Relaxed structures: amorphous Co69P16B15

A learned potential made each cell by melting and quenching, and DFT then relaxed it at 0 K.

A cell of the glass, with its volume free (15 B, 69 Co and 16 P atoms), relaxed in r2SCAN:
100
Lattice="10.0139 0 0 0 10.0139 0 0 0 10.0139" pbc="T T T"
Co 5.255 3.485 0
Co 9.88 5.864 0.242
P 1.318 7.729 0.345
Co 8.889 0.12 0.406
Co 7.206 8.358 0.599
Co 2.301 5.911 0.711
Co 3.876 7.831 0.84
B 3.617 9.815 1.081
P 1.074 4.221 1.222
Co 1.434 9.798 1.16
Co 0.566 2.131 1.332
B 3.89 2.594 1.344
Co 4.411 5.277 1.325
Co 5.629 1.423 1.427
Co 7.764 6.051 1.453
Co 9.546 8.165 1.633
Co 7.982 1.997 1.687
P 5.781 7.153 1.746
B 2.659 1.281 1.823
P 6.876 3.994 1.798
B 7.38 9.979 1.923
Co 5.384 9.287 2.19
Co 9.237 4.126 2.423
Co 2.558 3.214 2.649
P 2.957 6.881 2.617
P 9.588 6.311 2.703
Co 4.995 3.45 2.764
Co 3.043 9.049 2.931
Co 1.433 5.347 3.109
Co 8.982 0.101 3.198
Co 6.027 5.618 3.235
Co 7.242 8.086 3.275
P 0.915 8.985 3.278
P 9.47 2.188 3.443
Co 1.434 1.071 3.46
Co 4.024 1.293 3.471
Co 3.778 5.248 3.725
Co 7.221 3.105 3.8
Co 6.554 0.671 3.862
Co 8.162 5.615 4.135
Co 4.616 7.53 4.168
B 4.866 9.594 4.194
Co 9.533 7.726 4.334
B 5.439 2.515 4.455
Co 1.098 3.319 4.648
Co 2.1 7.307 4.776
Co 3.628 3.349 5.046
B 2.18 4.985 4.981
P 8.128 9.335 5.088
Co 8.911 3.696 5.245
P 6.581 6.654 5.158
P 2.363 1.626 5.337
Co 3.135 9.504 5.316
Co 8.629 1.394 5.447
Co 0.313 5.632 5.369
Co 5.844 4.483 5.472
Co 0.425 9.557 5.524
Co 6.14 8.732 5.634
Co 4.863 1.255 5.861
P 6.82 2.567 6.029
B 3.841 7.689 6.003
Co 3.79 5.634 6.067
B 0.528 7.495 6.219
Co 8.003 5.505 6.602
Co 8.609 7.986 6.787
Co 0.609 2.185 6.864
B 9.872 4.248 6.927
Co 1.945 4.434 7.02
Co 5.671 6.481 7.135
Co 6.781 0.575 7.188
Co 4.454 9.192 7.289
Co 2.86 1.085 7.373
Co 2.392 7.262 7.351
Co 4.132 3.342 7.516
P 1.185 9.779 7.49
Co 8.339 2.95 7.586
Co 0.19 6.121 7.725
Co 9.05 0.392 7.904
Co 6.377 4.432 8.09
P 4.903 1.321 8.183
B 2.16 2.749 8.235
Co 6.535 8.303 8.197
B 8.799 4.831 8.341
Co 3.834 5.422 8.616
P 4.302 7.605 8.731
Co 0.253 8.285 8.658
B 1.804 5.622 8.777
Co 8.061 6.605 8.939
B 8.414 8.643 8.929
Co 0.445 3.769 8.954
Co 2.659 9.164 9.107
Co 1.095 1.254 9.153
B 7.258 9.886 9.205
Co 6.868 1.807 9.337
P 9.084 2.104 9.563
Co 5.848 6.256 9.668
Co 5.233 9.719 9.713
Co 3.444 1.385 9.878
Co 2.786 3.697 9.904
Co 7.956 4.036 9.938

A cell of the glass, with its volume free (15 B, 69 Co and 16 P atoms), relaxed in r2SCAN:
100
Lattice="9.9913 0 0 0 9.9913 0 0 0 9.9913" pbc="T T T"
Co 9.808 8.571 0.066
Co 8.117 0.54 0.181
P 0.242 1.426 0.346
Co 1.844 9.877 0.31
Co 7.354 5.366 0.442
P 1.709 4.957 0.458
B 8.872 6.807 0.711
Co 5.728 2.935 0.828
B 4.03 7.306 0.759
B 5.508 8.345 0.84
Co 3.891 5.389 0.909
Co 2.073 7.338 0.885
Co 2.144 2.761 1.083
P 8.257 3.553 1.19
Co 5.83 0.272 1.313
Co 7.662 8.405 1.273
Co 9.668 5.21 1.57
P 5.935 6.341 1.698
Co 9.7 0.091 1.93
Co 3.645 9.03 1.905
P 3.986 1.342 2.079
B 1.491 8.95 2.102
Co 7.744 1.775 2.294
Co 9.878 7.638 2.357
Co 0.063 2.736 2.453
Co 3.867 3.625 2.561
Co 1.963 0.874 2.707
Co 6.612 4.36 2.683
Co 1.867 5.219 2.744
Co 7.978 6.409 3.035
B 6.879 9.953 2.981
Co 6.086 8.024 3.057
Co 5.662 2.184 3.207
Co 4.519 5.869 3.314
Co 2.149 7.475 3.287
P 1.998 3.221 3.606
P 9.552 4.875 3.705
Co 5.002 0.064 3.77
P 9.177 1.048 3.842
P 4.14 7.968 3.856
B 5.144 3.937 4.045
Co 8.225 8.875 4.031
Co 0.586 9.28 4.009
Co 3.519 1.866 4.535
B 6.808 3.346 4.482
Co 7.126 1.138 4.713
Co 0.35 6.819 4.657
Co 1.005 1.773 4.768
Co 8.792 3.064 4.839
Co 2.804 9.532 4.761
Co 3.408 4.476 4.893
P 7.099 7.239 4.975
Co 6.013 5.196 5.316
Co 0.951 4.452 5.484
Co 8.403 5.448 5.546
Co 3.152 6.744 5.463
B 5.345 0.667 5.628
Co 5.313 2.761 5.793
Co 4.923 8.602 5.762
Co 9.24 0.339 6.018
P 1.101 8.647 5.955
B 7.284 3.711 6.145
Co 8.849 7.829 6.459
Co 7.016 9.426 6.497
Co 2.457 0.869 6.574
P 0.674 2.409 6.78
Co 2.869 3.24 6.759
B 2.547 5.314 6.755
Co 6.422 7.071 7.019
Co 7.185 1.783 7.064
Co 1.191 6.831 7.118
B 4.331 7.032 7.11
Co 4.521 5.082 7.17
Co 2.996 8.555 7.243
Co 8.974 3.708 7.292
Co 4.869 0.419 7.553
P 9.228 5.865 7.578
Co 6.978 4.971 7.81
B 5.122 8.421 7.802
Co 0.816 9.503 7.94
B 3.547 1.881 7.973
Co 1.22 4.474 7.996
Co 5.269 2.86 8.139
P 8.572 9.395 8.186
Co 9.318 1.534 8.276
B 2.842 0.223 8.471
Co 1.692 1.897 8.713
Co 2.984 6.38 8.717
Co 8.029 7.204 8.903
B 1.616 7.972 8.966
Co 3.231 3.774 9.143
Co 6.476 9.046 9.108
Co 7.582 2.988 9.172
P 6.191 1.231 9.277
P 5.367 4.628 9.331
Co 5.445 6.782 9.333
Co 0.395 6.314 9.386
Co 3.909 8.778 9.459
Co 0.03 3.506 9.834
Co 3.965 1.349 9.861

A cell of the glass, with its volume free (15 B, 69 Co and 16 P atoms), relaxed in r2SCAN:
100
Lattice="10.0257 0 0 0 10.0257 0 0 0 10.0257" pbc="T T T"
Co 0.847 1.564 0.066
Co 3.64 7.645 0.185
Co 6.861 9.828 0.158
Co 3.457 1.056 0.295
P 8.327 5.459 0.3
Co 9.829 3.697 0.401
B 4.647 9.491 0.394
Co 8.209 1.844 0.452
Co 5.678 1.888 0.705
Co 4.57 4.068 0.899
Co 1.536 7.375 1.083
Co 2.249 3.351 1.337
P 4.952 6.261 1.296
Co 7.207 3.769 1.371
P 0.999 5.23 1.533
Co 0.583 9.617 1.533
Co 7.05 6.246 1.827
Co 9.317 7.16 1.766
Co 5.46 8.331 1.82
P 2.104 1.237 1.948
B 4.074 2.325 1.869
Co 8.437 9.939 1.901
Co 3.143 9.306 2.007
Co 3.08 5.623 2.201
P 7.028 1.493 2.391
Co 0.13 2.291 2.385
P 7.517 8.201 2.647
Co 9.134 4.701 2.666
B 3.717 3.852 2.889
Co 5.636 3.066 3.095
P 1.513 8.284 3.101
B 7.144 4.687 3.248
B 4.42 9.006 3.445
Co 5.349 5.626 3.536
Co 0.759 6.346 3.638
Co 1.322 0.312 3.736
Co 5.338 0.654 3.673
P 9.195 0.816 3.723
Co 3.155 2.114 3.683
Co 1.434 4.045 3.655
Co 8.119 2.872 3.911
Co 9.404 8.624 3.87
Co 8.076 6.473 4.049
Co 3.342 7.517 4.018
Co 6.029 8.177 4.184
P 3.135 5.344 4.343
Co 0.351 2.296 5.011
Co 4.478 3.754 5.079
B 4.413 1.635 5.194
Co 3.486 9.759 5.229
Co 6.918 4.643 5.273
Co 9.555 4.78 5.294
B 9.73 7.023 5.273
B 6.431 6.664 5.369
Co 1.328 8.306 5.376
Co 6.393 2.157 5.52
P 6.479 9.884 5.452
Co 8.461 0.598 5.748
Co 4.557 6.064 5.849
P 1.342 0.376 5.881
Co 7.993 8.068 5.876
Co 1.811 5.95 6.013
P 1.407 3.758 6.292
Co 2.799 2.022 6.418
P 3.238 7.833 6.41
Co 8.398 2.798 6.599
Co 5.406 8.277 6.586
B 4.775 2.633 6.687
Co 5.072 0.649 7.012
P 8.144 4.983 7.103
Co 3.409 4.385 7.242
Co 9.634 6.659 7.219
Co 9.784 9.134 7.175
Co 5.893 4.164 7.431
Co 0.516 1.578 7.509
Co 6.843 6.677 7.491
B 8.637 0.946 7.732
Co 7.319 9.38 7.796
Co 0.001 4.084 7.878
B 1.571 5.348 8.002
Co 4.352 6.476 8.149
Co 1.978 7.328 8.164
Co 3.818 9.173 8.296
P 2.491 1.066 8.384
Co 6.818 1.732 8.395
Co 4.391 2.489 8.611
B 9.212 2.371 8.793
Co 2.03 3.267 8.864
Co 7.846 3.841 8.955
B 4.49 4.517 8.954
B 5.258 0.545 9.101
Co 5.781 8.096 9.147
P 0.142 8.042 9.238
Co 9.225 9.981 9.416
B 5.971 3.486 9.51
Co 0.282 5.94 9.522
Co 6.162 5.582 9.619
Co 8.048 7.575 9.552
Co 1.824 9.345 9.601
Co 2.758 5.414 9.696

A cell of the glass, with its volume free (15 B, 69 Co and 16 P atoms), relaxed in r2SCAN:
100
Lattice="10.0093 0 0 0 10.0093 0 0 0 10.0093" pbc="T T T"
Co 6.27 9.038 0.249
P 6.99 1.017 0.284
B 2.767 8.325 0.257
Co 0.491 4.422 0.514
Co 8.755 9.845 0.454
Co 8.733 2.458 0.739
Co 3.508 4.84 0.847
Co 4.879 1.39 0.901
B 5.048 3.414 1.053
Co 8.795 6.17 1.142
B 8.19 8.098 1.116
Co 0.57 8.272 1.119
Co 2.403 0.094 1.236
Co 2 2.674 1.339
P 7.431 4.371 1.259
B 0.836 6.218 1.324
B 4.607 6.432 1.683
Co 6.47 7.144 1.713
Co 4.43 8.793 1.716
Co 2.629 7.146 1.9
Co 0.269 0.76 1.957
Co 6.715 2.571 2.409
B 9.862 4.968 2.356
Co 1.859 4.836 2.54
Co 5.563 4.814 2.45
Co 6.461 10.002 2.555
B 8.146 7.135 2.746
P 4.019 0.821 2.767
Co 0.108 2.968 2.826
Co 3.841 3.124 2.911
B 3.658 5.565 2.905
P 8.378 1.239 2.99
Co 8.798 8.994 2.971
Co 0.101 6.843 3.172
Co 8.042 5.083 3.3
Co 1.347 8.936 3.262
Co 2.017 1.332 3.462
Co 4.78 7.215 3.543
B 1.924 3.312 3.826
P 5.923 3.458 4.282
Co 0.392 4.753 4.316
Co 2.306 6.608 4.336
Co 3.42 9.225 4.254
Co 5.294 1.347 4.446
P 5.629 9.145 4.523
Co 8.361 2.906 4.556
B 9.913 8.305 4.625
Co 9.971 0.413 4.675
Co 4.297 5.012 4.738
Co 8.084 7.076 4.772
Co 7.579 0.249 4.886
Co 3.242 2.526 5.23
P 5.953 6.603 5.274
Co 0.719 2.629 5.42
B 8.837 5.116 5.491
P 2.061 0.665 5.582
Co 6.902 4.794 5.689
Co 0.248 6.613 5.782
Co 3.932 7.348 5.829
Co 1.671 8.602 5.943
B 8.803 1.615 6.166
B 0.46 4.555 6.271
Co 6.526 8.421 6.346
Co 6.789 2.315 6.381
Co 9.065 8.769 6.437
Co 4.192 9.65 6.578
P 4.769 1.778 6.678
P 2.207 3.547 6.741
B 7.486 0.405 6.849
Co 4.602 4.025 6.864
Co 8.813 3.592 6.953
Co 2.408 5.632 6.965
Co 0.415 0.729 7.124
Co 8.161 6.431 7.293
Co 2.778 1.53 7.533
Co 5.588 6.267 7.556
P 1.064 7.339 7.65
P 6.672 4.188 7.789
Co 3.275 7.768 7.928
Co 0.21 5.345 8.124
Co 5.969 0.764 8.231
P 5.452 8.486 8.211
Co 7.75 9.033 8.34
Co 8.436 1.384 8.395
P 3.801 5.289 8.638
B 9.633 9.707 8.697
P 9.807 3.151 8.821
Co 1.528 9.151 8.842
Co 2.011 3.624 8.939
Co 4.355 3.096 9.115
Co 8.219 4.725 9.249
Co 9.467 7.595 9.162
Co 3.944 9.659 9.29
Co 7.152 6.987 9.399
Co 0.692 1.315 9.644
Co 6.598 2.921 9.599
Co 1.917 6.477 9.591
P 2.928 1.566 9.665
Co 4.452 7.161 9.87
Co 5.777 5.135 9.959
